Relaxed point defects in CuScSi2O6 (C2/c)

Each is one defect in a periodic cell, named by the atoms that it adds and removes. Nearby atoms may have rearranged, and its site needn't be the most stable one. Unless it was free, the lattice is the bulk crystal's, which may come from another functional.

Sc in place of one Cu atom (Cu7O48Sc9Si16, charge +2), loosely relaxed in r2SCAN:
80
Lattice="-9.8037 0 0.0164 -3.7306 0 9.9375 -1.8653 9.2707 4.9687" pbc="T T T"
O -6.435 0.306 0.182
O -8.919 1.014 0.814
Si -3.405 0.867 1.13
Si -7.353 0.873 1.391
O -1.839 1.006 1.709
O -6.779 2.298 1.873
O -4.328 0.318 2.344
O -2.318 4.208 2.607
O -4.834 4.053 3.231
O -9.82 2.361 3.33
Si -9.267 3.844 3.724
Sc -6.285 5.703 3.745
Cu -1.435 6.904 3.73
Cu -6.248 2.32 3.782
Sc -1.481 0.949 3.856
Si -3.341 3.87 3.864
O -7.761 4.058 4.25
O -7.718 7.094 4.322
O -2.872 2.399 4.352
O -10.289 4.51 4.779
O -5.261 9.074 4.878
O -3.245 4.916 5.11
O -8.197 0.243 5.162
O -5.781 2.253 5.7
O -5.763 5.281 5.713
O -10.717 6.92 5.705
O -10.699 0.551 5.786
Si -5.311 0.753 6.097
Si -10.218 5.431 6.129
Cu -2.345 2.363 6.217
Sc -7.236 3.642 6.218
Cu -7.226 7.017 6.219
Sc -2.34 8.246 6.221
Si -4.246 5.419 6.299
Si -9.172 0.756 6.359
O -3.783 0.554 6.671
O -8.697 2.26 6.733
O -8.704 5.285 6.717
O -3.754 6.901 6.752
O -6.285 0.268 7.308
O -11.221 4.893 7.299
O -4.177 4.464 7.626
O -9.222 9.093 7.59
O -11.601 2.393 8.097
O -6.755 7.096 8.12
O -6.707 4.057 8.185
O -11.678 8.653 8.23
Sc -12.995 0.948 8.602
Si -11.125 3.87 8.561
Si -6.246 8.56 8.575
Cu -8.22 2.318 8.656
Si -5.199 3.841 8.708
Sc -8.188 5.701 8.688
Cu -13.063 6.91 8.722
Si -10.141 8.555 8.822
O -4.66 2.36 9.129
O -9.632 4.051 9.196
O -4.724 8.609 9.199
O -9.608 7.087 9.258
O -7.253 9.08 9.742
O -12.148 4.241 9.801
O -5.121 4.518 10.224
O -7.696 2.291 10.568
O -7.621 5.265 10.666
O -12.652 6.72 10.654
Si -12.065 5.281 11.061
Sc -4.219 2.645 11.189
Sc -9.103 3.679 11.185
Cu -9.102 7.061 11.187
Sc -4.205 8.184 11.188
Si -6.137 5.279 11.304
O -10.583 5.268 11.705
O -5.563 6.714 11.737
O -13.073 4.494 12.134
O -10.961 9.106 12.667
O -8.603 7.098 13.114
O -13.489 8.603 13.191
Si -8.073 8.56 13.57
Si -11.969 8.559 13.82
O -6.536 8.655 14.164

Sc in place of one Cu atom (Cu7O48Sc9Si16, charge +1, atomic moments summing to 0.8 μB), relaxed in r2SCAN:
80
Lattice="-9.8037 0 0.0164 -3.7306 0 9.9375 -1.8653 9.2707 4.9687" pbc="T T T"
O -6.409 0.288 0.185
O -8.899 0.918 0.798
Si -3.407 0.842 1.131
Si -7.349 0.846 1.385
O -1.857 0.917 1.718
O -6.773 2.275 1.864
O -4.348 0.297 2.335
O -2.321 4.228 2.608
O -4.837 4.05 3.232
O -9.8 2.366 3.404
Si -9.271 3.859 3.732
Sc -6.292 5.692 3.741
Cu -1.431 6.91 3.74
Sc -1.456 0.953 3.835
Cu -6.262 2.316 3.777
Si -3.337 3.873 3.861
O -2.88 2.402 4.347
O -7.758 4.072 4.26
O -7.715 7.088 4.317
O -10.288 4.521 4.8
O -3.247 4.922 5.105
O -8.187 0.237 5.171
O -5.789 2.251 5.695
O -5.762 5.289 5.708
O -10.718 6.931 5.716
O -10.696 0.551 5.793
Si -5.309 0.753 6.093
Si -10.226 5.447 6.141
Cu -2.342 2.357 6.216
Sc -7.236 3.646 6.219
Cu -7.232 7.01 6.22
Sc -2.337 8.31 6.218
Si -4.243 5.44 6.293
Si -9.172 0.755 6.358
O -3.785 0.552 6.66
O -8.688 2.256 6.741
O -8.708 5.29 6.728
O -3.754 6.921 6.738
O -6.293 0.255 7.29
O -11.222 4.907 7.317
O -4.181 4.491 7.619
O -9.196 9.084 7.603
O -11.596 2.397 8.1
O -6.76 7.09 8.125
O -6.712 4.069 8.177
O -11.657 8.651 8.241
Sc -13.02 0.951 8.618
Si -11.133 3.872 8.571
Si -6.245 8.554 8.575
Cu -8.209 2.316 8.662
Si -5.197 3.856 8.703
Sc -8.182 5.69 8.696
Cu -13.06 6.916 8.71
Si -10.126 8.552 8.829
O -4.674 2.365 9.05
O -9.633 4.049 9.2
O -4.731 8.602 9.203
O -9.597 7.083 9.264
O -7.258 9.083 9.734
O -12.148 4.249 9.814
O -5.113 4.589 10.183
O -7.709 2.269 10.577
O -12.636 6.732 10.644
O -7.62 5.259 10.672
Si -12.08 5.287 11.077
Sc -4.214 2.637 11.188
Sc -9.104 3.666 11.187
Cu -9.104 7.039 11.188
Sc -4.203 8.192 11.185
Si -6.123 5.285 11.294
O -10.584 5.261 11.703
O -5.572 6.727 11.741
O -13.086 4.576 12.183
O -10.955 9.101 12.665
O -8.613 7.091 13.109
O -13.481 8.598 13.185
Si -8.086 8.556 13.56
Si -11.968 8.554 13.814
O -6.554 8.651 14.148
O -9.017 9.071 14.793

Sc in place of one Si atom (Cu8O48Sc9Si15, charge -1), loosely relaxed in r2SCAN:
80
Lattice="-9.8037 0 0.0164 -3.7306 0 9.9375 -1.8653 9.2707 4.9687" pbc="T T T"
O -8.919 0.554 0.693
Si -3.444 0.79 1.111
Cu -10.143 2.248 1.231
Sc -7.033 0.73 1.392
O -1.952 0.622 1.742
O -6.707 2.528 2.026
O -4.525 0.18 2.209
O -2.32 4.479 2.712
O -9.76 2.424 3.187
O -4.819 4.123 3.296
Sc -1.392 1.022 3.684
Si -9.282 3.894 3.669
Sc -6.318 5.663 3.803
Cu -6.294 2.353 3.858
Si -3.313 3.935 3.881
O -2.822 2.433 4.254
O -7.787 4.06 4.313
O -7.703 7.14 4.317
O -10.288 4.334 4.879
O -8.134 0.243 4.986
O -3.258 4.839 5.228
O -10.729 6.813 5.626
O -10.663 0.624 5.658
O -5.794 2.24 5.736
O -5.801 5.255 5.776
Si -5.285 0.743 6.091
Si -10.234 5.367 6.138
Si -9.116 0.686 6.195
Cu -12.122 2.364 6.202
Cu -7.364 7.05 6.24
Sc -12.094 8.273 6.188
Sc -7.262 3.61 6.297
Si -4.282 5.393 6.37
O -3.768 0.617 6.677
O -8.644 2.135 6.735
O -8.713 5.261 6.75
O -3.783 6.879 6.756
O -6.284 0.167 7.232
O -11.207 4.927 7.367
O -9.057 8.533 7.638
O -4.222 4.436 7.684
O -11.674 2.46 8.123
O -6.733 7.027 8.178
O -11.636 8.575 8.208
O -6.736 4.009 8.256
Si -6.264 8.531 8.541
Si -11.153 3.903 8.632
Sc -13.036 0.989 8.713
Sc -8.193 5.662 8.741
Cu -3.3 6.915 8.685
Cu -8.522 2.122 8.754
Si -5.217 3.864 8.842
Si -10.117 8.349 8.812
O -4.745 8.696 9.122
O -4.697 2.382 9.226
O -9.623 3.989 9.22
O -9.734 6.895 9.433
O -9.801 0.554 9.604
O -7.225 9.099 9.721
O -12.12 4.363 9.857
O -5.124 4.808 10.164
O -12.638 6.823 10.615
O -7.663 2.285 10.715
O -7.616 5.314 10.706
Si -12.092 5.387 11.123
Sc -4.199 8.281 11.116
Sc -9.062 3.725 11.24
Si -6.105 5.4 11.312
Cu -9.153 6.981 11.303
O -5.606 6.888 11.697
O -10.586 5.341 11.75
O -13.075 4.901 12.331
O -10.903 8.797 12.302
O -13.426 8.627 13.087
O -8.593 7.037 13.207
Si -8.081 8.528 13.544
Cu -14.871 6.953 13.64
Si -11.865 8.563 13.601
O -6.565 8.626 14.117
O -9.06 9.142 14.68

Si in place of one O atom (Cu8O47Sc8Si17, charge +2), loosely relaxed in r2SCAN:
80
Lattice="-9.8037 0 0.0164 -3.7306 0 9.9375 -1.8653 9.2707 4.9687" pbc="T T T"
O -6.484 0.314 0.24
Si -3.571 0.764 1.139
Si -6.836 0.779 1.763
O -2.118 0.684 1.879
O -6.277 2.262 2.047
Si -9.028 1.275 2.08
O -4.607 0.244 2.309
O -2.302 4.349 2.63
O -4.817 4.185 3.249
O -9.601 2.308 3.349
Si -9.235 3.908 3.652
Sc -6.34 5.706 3.734
Sc -1.662 1.081 3.861
Cu -6.052 2.403 3.921
Si -3.322 4.037 3.853
O -7.734 4.06 4.231
O -2.899 2.551 4.386
O -7.762 7.11 4.351
O -10.282 4.395 4.789
O -5.397 8.995 4.864
O -3.242 5.045 5.132
O -8.176 0.151 5.18
O -10.691 0.562 5.701
O -5.8 5.281 5.711
O -10.755 6.871 5.664
O -5.771 2.251 5.788
Si -10.225 5.391 6.093
Si -5.32 0.744 6.172
Cu -2.365 2.467 6.245
Sc -7.27 3.632 6.216
Sc -2.482 8.1 6.186
Si -9.182 0.725 6.335
Si -4.303 5.398 6.321
Cu -7.225 6.945 6.258
O -3.774 0.576 6.699
O -8.694 2.222 6.701
O -8.707 5.288 6.68
O -3.862 6.867 6.888
O -6.326 0.249 7.339
O -11.205 4.875 7.285
O -4.193 4.403 7.589
O -8.773 8.759 7.76
O -11.322 9.006 7.942
O -11.579 2.415 8.113
O -6.752 4.078 8.166
O -6.683 7.025 8.195
Sc -12.984 1.032 8.585
Cu -8.182 2.283 8.629
Si -11.095 3.896 8.581
Si -6.318 8.535 8.619
Si -5.234 3.842 8.707
Sc -8.161 5.66 8.665
Cu -3.38 6.773 8.747
Si -9.962 8.471 8.848
O -4.84 2.287 8.872
O -9.585 4.026 9.183
O -4.785 8.727 9.197
O -9.732 6.945 9.27
O -12.109 4.337 9.768
O -7.265 9.03 9.845
O -5.089 4.668 10.099
Cu -4.517 1.645 10.63
O -7.673 2.236 10.55
O -7.565 5.303 10.647
O -12.616 6.788 10.597
Si -12.078 5.32 11.057
Sc -8.974 3.778 11.162
Si -6.043 5.311 11.25
Cu -9.113 6.937 11.189
Sc -13.995 8.22 11.199
O -10.57 5.267 11.679
O -5.532 6.778 11.697
O -13.072 4.739 12.214
O -11.028 9.108 12.666
O -8.64 7.068 13.105
O -13.522 8.653 13.221
Cu -5.147 6.922 13.632
Si -8.149 8.526 13.579
Si -12.005 8.576 13.858
O -6.62 8.606 14.196

Si in place of one O atom (Cu8O47Sc8Si17, charge +4), loosely relaxed in r2SCAN:
80
Lattice="-9.8037 0 0.0164 -3.7306 0 9.9375 -1.8653 9.2707 4.9687" pbc="T T T"
Si -3.506 0.849 1.065
Si -6.323 0.321 1.746
O -2.087 0.827 1.834
O -4.685 0.259 2.246
Si -8.892 1.455 2.227
O -7.19 1.664 2.245
O -2.372 4.349 2.659
O -4.892 4.001 3.256
O -9.536 2.373 3.471
Si -9.241 4.001 3.729
Cu -6.22 2.512 3.837
Sc -6.319 5.713 3.764
Sc -1.599 1.11 3.867
Si -3.369 3.971 3.875
O -7.722 4.103 4.273
O -7.749 7.089 4.329
O -2.895 2.504 4.398
O -10.312 4.442 4.842
O -8.091 0.206 5.121
O -3.302 4.999 5.127
O -10.635 0.525 5.661
O -5.806 5.305 5.743
O -10.755 6.916 5.663
O -5.77 2.277 5.758
Si -5.317 0.769 6.112
Si -10.246 5.442 6.136
Cu -12.124 2.494 6.25
Cu -7.192 6.873 6.215
Sc -2.438 8.156 6.175
Si -9.127 0.718 6.293
Sc -7.254 3.624 6.257
Si -4.299 5.417 6.342
O -3.769 0.559 6.622
O -8.681 2.215 6.704
O -8.721 5.328 6.713
O -3.803 6.896 6.854
O -6.294 0.203 7.271
O -11.24 4.952 7.329
O -4.208 4.469 7.648
O -8.854 8.462 7.621
O -11.21 9.15 7.903
O -11.584 2.44 8.084
O -6.769 4.076 8.208
O -6.649 7.018 8.165
Sc -3.191 1.03 8.48
Cu -8.301 2.343 8.639
Si -11.134 3.919 8.587
Si -6.262 8.486 8.648
Si -5.242 3.845 8.735
Sc -8.177 5.676 8.666
Cu -3.274 6.75 8.704
O -4.828 2.286 8.893
Si -9.956 8.437 8.858
O -4.743 8.742 9.122
O -9.617 4.063 9.19
O -9.765 6.937 9.375
O -7.277 9.099 9.733
O -12.135 4.295 9.81
O -10.125 0.29 10.1
O -5.114 4.609 10.163
O -7.934 2.233 10.624
O -12.609 6.773 10.576
Cu -4.304 1.85 10.671
O -7.592 5.309 10.67
Si -12.109 5.307 11.076
Sc -9.004 3.919 11.15
Sc -13.971 8.212 11.174
Si -6.057 5.308 11.284
Cu -9.161 6.993 11.269
O -10.6 5.213 11.717
O -5.537 6.783 11.683
O -13.099 4.777 12.264
O -10.956 9.041 12.589
O -8.591 7.057 13.155
O -13.482 8.665 13.171
Cu -5.156 6.93 13.624
Si -8.092 8.542 13.554
Si -11.959 8.54 13.759
O -6.57 8.672 14.19
O -9.079 9.067 14.763

Si in place of one O atom (Cu8O47Sc8Si17, charge -2), loosely relaxed in r2SCAN:
80
Lattice="-9.8037 0 0.0164 -3.7306 0 9.9375 -1.8653 9.2707 4.9687" pbc="T T T"
O -6.287 0.124 0.17
O -8.868 0.16 0.627
Si -3.427 0.751 1.114
Si -7.401 0.527 1.318
O -1.92 0.603 1.711
Si -7.462 2.623 1.783
O -4.423 0.237 2.297
O -2.321 4.399 2.659
O -4.794 4.092 3.275
O -9.979 2.418 3.351
Si -9.173 3.831 3.534
Sc -1.444 0.997 3.702
Cu -6.317 2.389 3.677
Sc -6.289 5.629 3.765
Cu -11.137 6.88 3.753
Si -3.291 3.901 3.871
O -2.876 2.406 4.316
O -7.747 4.162 4.348
O -7.706 7.032 4.251
O -10.189 4.388 4.761
O -8.193 0.208 5.082
O -3.24 4.863 5.182
O -10.693 0.64 5.722
O -5.806 2.255 5.68
O -10.776 6.751 5.675
O -5.765 5.243 5.769
Si -5.315 0.777 6.095
Si -10.188 5.302 6.076
Cu -7.278 6.992 6.2
Sc -2.4 8.163 6.183
Si -9.161 0.737 6.282
Cu -12.105 2.361 6.28
Sc -7.237 3.65 6.251
Si -4.255 5.317 6.372
O -3.808 0.639 6.718
O -8.649 2.202 6.744
O -8.677 5.285 6.732
O -3.799 6.786 6.848
O -11.153 4.715 7.239
O -6.32 0.245 7.264
O -9.124 8.725 7.535
O -4.2 4.296 7.634
O -6.747 7.071 8.14
O -11.649 8.596 8.197
O -11.649 2.423 8.25
O -6.699 3.996 8.251
Si -6.261 8.548 8.572
Sc -13.064 0.974 8.748
Cu -8.219 2.278 8.69
Si -11.095 3.899 8.656
Sc -8.169 5.675 8.71
Si -5.183 3.828 8.849
Cu -13.06 6.888 8.765
Si -10.129 8.447 8.784
O -9.546 4.077 9.165
O -4.756 8.651 9.192
O -4.693 2.359 9.307
O -9.641 6.995 9.307
O -12.087 4.739 9.649
O -7.248 9.082 9.753
O -5.08 4.826 10.133
O -7.65 2.224 10.607
O -7.559 5.358 10.669
O -12.567 6.973 10.708
Cu -13.407 2.392 11.126
Si -12.046 5.484 11.11
Sc -8.962 3.716 11.189
Cu -9.093 7.004 11.199
Sc -4.208 8.3 11.169
Si -6.06 5.387 11.306
O -10.526 5.453 11.706
O -5.571 6.859 11.745
O -13.067 5.024 12.314
O -10.949 9.035 12.557
O -8.606 7.055 13.122
O -13.449 8.641 13.133
Si -8.125 8.532 13.53
Si -11.936 8.496 13.736
O -6.62 8.611 14.121
O -9.111 9.05 14.717

Si in place of one O atom (Cu8O47Sc8Si17, charge -4), loosely relaxed in r2SCAN:
80
Lattice="-9.8037 0 0.0164 -3.7306 0 9.9375 -1.8653 9.2707 4.9687" pbc="T T T"
O -8.916 0.623 0.964
Si -3.338 0.782 1.22
O -3.74 2.303 1.389
Si -7.328 0.889 1.473
O -1.844 0.51 1.806
O -7.012 2.248 2.342
O -2.398 4.557 2.775
O -4.941 4.009 3.283
O -9.8 2.359 3.392
Si -9.302 3.863 3.688
Sc -6.399 5.671 3.746
Sc -11.198 0.976 3.776
Si -3.431 3.877 3.831
Cu -6.307 2.282 4.076
O -2.854 2.402 4.206
O -7.816 4.088 4.308
O -5.244 0.004 4.709
O -10.283 4.463 4.856
O -8.124 0.311 5.003
O -3.363 4.754 5.218
Cu -7.46 8.329 5.529
O -10.632 6.929 5.603
O -10.669 0.601 5.728
O -5.866 5.26 5.761
O -5.682 2.298 5.9
Si -5.152 0.787 6.147
Cu -2.335 2.511 6.072
Si -10.158 5.484 6.127
Si -9.117 0.692 6.239
Sc -12.104 8.25 6.231
Sc -7.242 3.678 6.255
Si -4.363 5.368 6.348
O -8.629 2.19 6.606
O -3.657 0.637 6.746
O -3.787 6.832 6.728
O -8.662 5.301 6.751
O -6.212 9.06 7.087
O -6.175 0.097 7.193
O -11.197 5.168 7.341
O -9.075 8.922 7.583
O -4.352 4.471 7.703
O -11.831 2.791 7.923
O -11.599 8.547 8.245
O -6.792 3.773 8.317
O -6.666 6.924 8.549
Si -11.21 4.119 8.61
Si -6.194 8.436 8.61
Cu -8.391 2.387 8.653
Cu -3.297 6.78 8.653
Sc -12.616 1.064 8.792
Sc -8.187 5.641 8.77
Si -10.065 8.488 8.788
Si -5.232 3.759 8.873
O -9.664 4.18 9.141
O -4.687 8.698 9.157
O -4.576 2.347 9.264
O -9.565 7.058 9.339
Si -10.009 1.167 9.537
O -7.038 0.12 9.671
O -12.128 4.576 9.845
O -5.244 4.709 10.187
O -12.708 6.828 10.562
O -7.735 5.196 10.741
Sc -4.237 8.231 11.14
Cu -13.831 2.436 11.241
Sc -9.265 3.384 11.158
Si -6.224 5.357 11.301
Si -12.041 5.511 11.318
Cu -9.147 6.885 11.302
O -10.455 5.099 11.633
O -5.723 6.863 11.607
O -13.12 4.538 12.153
O -10.846 8.736 12.255
O -11.871 6.5 12.848
O -13.47 8.463 13.075
O -8.625 7.086 13.265
Si -11.859 8.074 13.45
Cu -5.124 6.97 13.57
Si -8.013 8.553 13.565
O -6.506 8.564 14.166

Si in place of one O atom (Cu8O47Sc8Si17, charge +1, atomic moments summing to 0.5 μB), loosely relaxed in r2SCAN:
80
Lattice="-9.8037 0 0.0164 -3.7306 0 9.9375 -1.8653 9.2707 4.9687" pbc="T T T"
O -6.382 0.333 0.202
Si -3.551 0.728 1.134
Si -6.95 0.8 1.658
O -2.095 0.659 1.858
Si -9.093 1.38 1.914
O -6.253 2.204 2.057
O -4.539 0.191 2.313
O -2.309 4.333 2.635
O -4.812 4.158 3.262
O -9.587 2.281 3.438
Si -9.237 3.877 3.673
Sc -6.332 5.687 3.738
Sc -1.599 1.057 3.835
Cu -6.055 2.362 3.936
Si -3.314 4.005 3.869
O -7.732 4.072 4.246
O -2.873 2.522 4.387
O -7.74 7.105 4.352
O -10.281 4.397 4.799
O -5.382 8.975 4.844
O -3.237 5.026 5.136
O -8.167 0.173 5.165
O -10.685 0.552 5.714
O -5.783 5.31 5.717
O -10.743 6.854 5.674
O -5.753 2.263 5.81
Si -10.229 5.378 6.106
Sc -2.414 8.174 6.146
Si -5.294 0.753 6.191
Sc -7.263 3.635 6.219
Si -9.171 0.725 6.326
Cu -2.368 2.408 6.265
Si -4.28 5.431 6.326
Cu -7.235 6.953 6.278
O -8.685 2.219 6.716
O -8.71 5.283 6.696
O -3.767 0.564 6.754
O -3.814 6.891 6.877
O -6.341 0.23 7.311
O -11.203 4.844 7.293
O -4.196 4.44 7.6
O -8.807 8.839 7.722
O -11.366 9.063 7.941
O -11.615 2.39 8.157
O -6.77 4.114 8.159
O -6.709 7.029 8.228
Cu -8.177 2.28 8.638
Si -11.115 3.87 8.595
Si -6.287 8.533 8.631
Sc -13.035 0.991 8.732
Si -5.252 3.847 8.681
Sc -8.191 5.673 8.682
Cu -3.329 6.805 8.745
O -4.914 2.277 8.791
Si -9.995 8.533 8.8
O -9.603 4.009 9.204
O -9.749 6.998 9.226
O -4.757 8.703 9.217
O -12.122 4.354 9.769
O -7.234 9.068 9.84
O -5.111 4.625 10.107
O -7.655 2.211 10.552
O -12.621 6.782 10.623
Cu -4.65 1.928 10.661
O -7.58 5.284 10.657
Si -12.088 5.31 11.075
Cu -9.161 6.956 11.144
Sc -8.977 3.733 11.18
Sc -13.998 8.236 11.227
Si -6.055 5.296 11.256
O -10.572 5.246 11.685
O -5.531 6.759 11.693
O -13.072 4.724 12.238
O -11.002 9.08 12.641
O -8.659 7.055 13.064
O -13.501 8.641 13.234
Si -8.151 8.505 13.549
Cu -5.124 6.918 13.634
Si -11.978 8.57 13.843
O -6.62 8.565 14.14

Si in place of one O atom (Cu8O47Sc8Si17, charge +3, atomic moments summing to 0.5 μB), loosely relaxed in r2SCAN:
80
Lattice="-9.8037 0 0.0164 -3.7306 0 9.9375 -1.8653 9.2707 4.9687" pbc="T T T"
Si -3.548 0.806 1.062
Si -6.4 0.347 1.714
O -2.136 0.75 1.825
Si -8.925 1.467 2.068
O -4.729 0.254 2.238
O -7.173 1.741 2.177
O -2.366 4.352 2.647
O -4.876 3.988 3.261
O -9.415 2.306 3.519
Si -9.2 3.934 3.726
Sc -1.539 1.1 3.811
Cu -6.235 2.481 3.821
Sc -6.298 5.709 3.766
Si -3.346 3.951 3.873
O -7.689 4.124 4.283
O -7.734 7.079 4.314
O -2.856 2.488 4.379
O -10.279 4.394 4.829
O -8.096 0.186 5.129
O -3.283 4.986 5.119
O -10.737 6.865 5.644
O -10.639 0.546 5.666
O -5.776 5.338 5.746
O -5.751 2.29 5.754
Si -5.29 0.789 6.142
Si -10.238 5.397 6.117
Cu -7.206 6.877 6.223
Sc -2.354 8.193 6.15
Si -9.127 0.727 6.285
Cu -12.147 2.402 6.271
Sc -7.234 3.634 6.257
Si -4.262 5.435 6.342
O -3.761 0.58 6.702
O -8.662 2.218 6.703
O -8.714 5.318 6.713
O -3.742 6.896 6.86
O -6.303 0.231 7.277
O -11.227 4.896 7.307
O -4.201 4.463 7.635
O -8.897 8.508 7.636
O -11.298 9.139 7.955
O -11.595 2.409 8.135
O -6.769 4.102 8.205
O -6.674 7.042 8.182
Cu -8.285 2.345 8.636
Si -11.136 3.897 8.589
Si -6.267 8.516 8.646
Sc -13.011 1.012 8.672
Si -5.24 3.862 8.728
Sc -8.195 5.69 8.67
Cu -13.066 6.774 8.745
Si -10.019 8.446 8.844
O -4.862 2.3 8.913
O -4.746 8.757 9.127
O -9.618 4.051 9.197
O -9.802 6.937 9.347
O -12.129 4.329 9.797
O -7.255 9.123 9.76
O -10.058 0.287 10.069
O -5.114 4.653 10.146
O -7.915 2.224 10.619
O -12.622 6.778 10.616
O -7.602 5.302 10.67
Cu -4.48 2.017 10.781
Si -12.109 5.308 11.088
Sc -9.004 3.896 11.16
Cu -9.192 7.007 11.237
Sc -13.987 8.249 11.183
Si -6.066 5.324 11.281
O -10.591 5.21 11.716
O -5.553 6.8 11.685
O -13.079 4.733 12.269
O -10.953 9.039 12.572
O -8.597 7.061 13.112
O -13.472 8.651 13.172
Si -8.107 8.542 13.541
Cu -5.135 6.942 13.623
Si -11.948 8.529 13.745
O -6.594 8.654 14.178
O -9.116 9.047 14.738

Si in place of one O atom (Cu8O47Sc8Si17, charge -1, atomic moments summing to 0.6 μB), loosely relaxed in r2SCAN:
80
Lattice="-9.8037 0 0.0164 -3.7306 0 9.9375 -1.8653 9.2707 4.9687" pbc="T T T"
O -6.282 0.09 0.144
O -8.883 0.182 0.622
Si -3.434 0.764 1.116
Si -7.392 0.43 1.297
O -1.925 0.631 1.718
Si -7.359 2.519 1.845
O -4.437 0.232 2.286
O -2.297 4.423 2.661
O -9.878 2.459 3.289
O -4.765 4.102 3.274
Si -9.278 3.926 3.642
Sc -1.41 1.022 3.691
Cu -6.139 2.415 3.652
Sc -6.291 5.627 3.765
Cu -11.175 6.93 3.758
Si -3.259 3.93 3.879
O -7.727 6.999 4.23
O -2.822 2.436 4.311
O -7.799 4.116 4.333
O -10.294 4.408 4.823
O -8.178 0.204 5.064
O -3.241 4.89 5.188
O -10.678 0.644 5.703
O -5.804 2.249 5.655
O -10.78 6.798 5.685
O -5.778 5.232 5.76
Si -5.317 0.768 6.082
Si -10.224 5.356 6.128
Cu -7.264 6.971 6.187
Sc -2.432 8.186 6.19
Si -9.146 0.722 6.27
Cu -12.103 2.349 6.279
Sc -7.238 3.628 6.253
Si -4.268 5.329 6.374
O -3.806 0.645 6.701
O -8.642 2.187 6.745
O -8.698 5.278 6.735
O -3.822 6.801 6.856
O -6.322 0.246 7.255
O -11.194 4.795 7.29
O -9.131 8.65 7.522
O -4.208 4.3 7.628
O -6.738 7.059 8.139
O -11.644 2.425 8.236
O -11.651 8.611 8.197
O -6.7 3.978 8.254
Si -6.251 8.543 8.561
Sc -13.069 0.967 8.724
Cu -8.225 2.281 8.69
Si -11.121 3.907 8.651
Sc -8.166 5.678 8.704
Cu -13.075 6.893 8.772
Si -10.135 8.42 8.786
Si -5.177 3.832 8.853
O -9.581 4.05 9.2
O -4.74 8.68 9.168
O -4.649 2.381 9.335
O -9.659 6.968 9.322
O -12.119 4.665 9.694
O -7.243 9.073 9.741
O -5.086 4.845 10.126
O -7.67 2.239 10.619
O -7.57 5.338 10.678
O -12.57 6.946 10.707
Cu -13.302 2.453 11.116
Si -12.054 5.461 11.119
Sc -4.204 8.301 11.144
Sc -8.95 3.744 11.199
Cu -9.122 7.005 11.212
Si -6.06 5.404 11.301
O -10.533 5.398 11.709
O -5.582 6.879 11.734
O -13.07 4.982 12.32
O -10.943 9.002 12.533
O -8.629 7.058 13.125
O -13.454 8.633 13.114
Si -8.137 8.538 13.525
Si -11.94 8.467 13.703
O -6.628 8.61 14.115
O -9.111 9.069 14.715

Si in place of one O atom (Cu8O47Sc8Si17, charge -3, atomic moments summing to 0.5 μB), loosely relaxed in r2SCAN:
80
Lattice="-9.8037 0 0.0164 -3.7306 0 9.9375 -1.8653 9.2707 4.9687" pbc="T T T"
O -8.933 0.622 0.933
Si -3.329 0.772 1.213
Si -7.359 0.859 1.443
O -3.735 2.289 1.411
O -1.839 0.498 1.797
O -7.007 2.27 2.205
O -2.385 4.553 2.79
O -9.8 2.379 3.343
O -4.914 4.009 3.294
Si -9.302 3.874 3.695
Sc -6.341 5.639 3.745
Sc -11.199 0.991 3.762
Si -3.402 3.877 3.864
Cu -6.35 2.287 3.987
O -2.833 2.41 4.257
O -7.801 4.063 4.303
O -5.255 0.007 4.675
O -10.276 4.432 4.887
O -8.122 0.352 4.964
O -3.357 4.772 5.234
Cu -7.419 8.244 5.538
O -10.636 6.911 5.609
O -10.672 0.627 5.71
O -5.714 2.301 5.837
O -5.863 5.279 5.77
Si -5.176 0.799 6.107
Cu -2.314 2.493 6.148
Si -10.161 5.469 6.144
Si -9.115 0.715 6.205
Sc -12.118 8.231 6.226
Sc -7.241 3.677 6.26
Si -4.359 5.37 6.371
O -8.632 2.199 6.626
O -3.681 0.649 6.72
O -8.661 5.305 6.765
O -3.786 6.83 6.763
O -6.214 9.037 7.059
O -6.185 0.109 7.17
O -11.196 5.149 7.364
O -9.077 8.929 7.562
O -4.353 4.449 7.708
O -11.821 2.761 8.023
O -11.596 8.543 8.231
O -6.804 3.767 8.322
O -6.671 6.915 8.544
Si -11.221 4.129 8.646
Si -6.199 8.429 8.591
Cu -8.438 2.392 8.676
Cu -3.267 6.798 8.691
Sc -12.692 1.02 8.762
Sc -8.186 5.639 8.779
Si -10.064 8.495 8.777
Si -5.243 3.749 8.878
O -4.691 8.7 9.133
O -9.673 4.146 9.188
O -4.592 2.331 9.268
O -9.556 7.072 9.339
Si -9.955 1.034 9.511
O -7.031 0.134 9.655
O -12.127 4.599 9.883
O -5.243 4.694 10.195
O -12.669 6.865 10.613
O -7.735 5.169 10.754
Sc -4.271 8.225 11.107
Cu -13.873 2.444 11.244
Sc -9.189 3.432 11.191
Si -6.218 5.344 11.31
Cu -9.149 6.927 11.296
Si -12.024 5.534 11.351
O -5.736 6.857 11.602
O -10.442 5.11 11.661
O -13.124 4.623 12.2
O -10.843 8.743 12.207
O -11.801 6.548 12.942
O -13.51 8.444 13.042
O -8.638 7.105 13.267
Si -11.889 8.155 13.399
Si -8.008 8.573 13.544
Cu -5.152 6.925 13.586
O -6.498 8.578 14.144
